Relaxed surfaces of TaS2Cl2 (C2/m)

Miller indices refer to the conventional cell with roughly a = 6.2 Å, b = 11.0 Å, c = 6.5 Å, beta = 111.0°. A slab's termination, or an adsorbate's site, needn't be the most stable one. Unless it was free, the lattice is the bulk crystal's, which may come from another functional.

A (001) slab (12 Cl, 12 S and 6 Ta atoms), relaxed in r2SCAN+rVV10:
30
Lattice="6.1403 0 0 3.0701 5.4982 0 0 0 31.1006" pbc="T T F"
S 3.658 0 7.228
Cl 5.739 2.289 7.826
Cl 2.669 3.209 7.826
S 2.006 0 8.395
Ta 3.835 1.412 9.27
Ta 6.905 4.086 9.27
S 5.665 0 10.15
Cl 1.932 2.297 10.712
Cl 5.003 3.201 10.712
S 4.011 0 11.313
S 1.363 0 13.509
Cl 3.445 2.296 14.108
Cl 6.515 3.203 14.108
S 5.85 0 14.673
Ta 1.541 1.413 15.55
Ta 4.611 4.085 15.55
S 3.372 0 16.427
Cl 5.777 2.296 16.992
Cl 2.707 3.203 16.992
S 1.719 0 17.592
S 5.211 0 19.788
Cl 7.289 2.297 20.389
Cl 4.219 3.201 20.389
S 3.556 0 20.95
Ta 5.386 1.412 21.83
Ta 2.316 4.086 21.83
S 1.075 0 22.706
Cl 3.482 2.289 23.275
Cl 6.553 3.209 23.275
S 5.564 0 23.873

A (11-2) slab (16 Cl, 16 S and 8 Ta atoms), relaxed in r2SCAN+rVV10:
40
Lattice="6.2973 0 0 1.4314 10.6244 0 0 0 29.6179" pbc="T T F"
S 6.541 9.913 8.381
Cl 4.612 6.321 8.646
Cl 3.302 9.246 8.568
S 1.247 7.014 9.767
Ta 5.368 8.246 9.771
S 4.357 0.046 10.12
Cl 1.138 1.174 10.368
Ta 1.581 9.379 10.421
S 2.115 3.929 11.63
S 6.794 7.464 11.606
Cl 3.714 8.378 11.576
Cl 5.122 3.016 11.696
Ta 0.962 2.035 12.763
Cl 7.677 10.271 12.792
S 3.089 0.79 12.929
S 1.299 4.392 13.424
Ta 3.426 3.15 13.597
Cl 4.419 5.541 13.608
S 2.281 1.249 14.726
Cl 5.562 2.178 14.667
S 5.388 8.283 14.892
Cl 2.107 7.354 14.951
Cl 3.25 3.99 16.01
Ta 4.243 6.382 16.021
S 6.37 5.14 16.194
S 4.579 8.742 16.689
Cl 1.423 9.885 16.826
Ta 6.707 7.497 16.854
Cl 2.547 6.516 17.922
Cl 3.955 1.154 18.042
S 0.875 2.068 18.012
S 5.554 5.603 17.988
Ta 6.088 0.153 19.197
Cl 6.531 8.358 19.25
S 3.312 9.486 19.498
Ta 2.301 1.286 19.846
S 6.421 2.518 19.851
Cl 3.057 3.211 20.972
Cl 4.366 0.286 21.05
S 2.559 10.243 21.237

A (001) slab (16 Cl, 16 S and 8 Ta atoms), relaxed in r2SCAN+rVV10 with the first 14 atoms held:
40
Lattice="6.1403 0 0 3.0701 5.4982 0 0 0 37.1784" pbc="T T F"
S 5.857 0 14.683
Ta 1.541 1.412 15.55
Ta 4.611 4.087 15.55
S 3.364 0 16.417
Cl 5.78 2.3 16.974
Cl 2.71 3.198 16.974
S 1.717 0 17.573
S 5.205 0 19.606
Cl 7.282 2.3 20.204
Cl 4.212 3.198 20.204
S 3.558 0 20.761
Ta 5.381 1.412 21.628
Ta 2.311 4.087 21.628
S 1.065 0 22.495
S 3.665 0 7.227
Cl 5.744 2.291 7.826
Cl 2.674 3.208 7.826
S 2.013 0 8.394
Ta 3.842 1.412 9.27
Ta 6.912 4.086 9.27
S 5.673 0 10.149
Cl 1.94 2.297 10.712
Cl 5.01 3.201 10.712
S 4.02 0 11.313
S 1.36 0 13.506
Cl 3.446 2.293 14.103
Cl 6.516 3.205 14.103
Cl 3.476 2.293 23.075
Cl 6.546 3.205 23.075
S 5.562 0 23.672
S 2.902 0 25.865
Cl 4.982 2.297 26.466
Cl 1.912 3.201 26.466
S 1.249 0 27.029
Ta 3.08 1.412 27.908
Ta 6.15 4.086 27.908
S 4.909 0 28.785
Cl 7.318 2.291 29.352
Cl 4.248 3.208 29.352
S 3.257 0 29.952
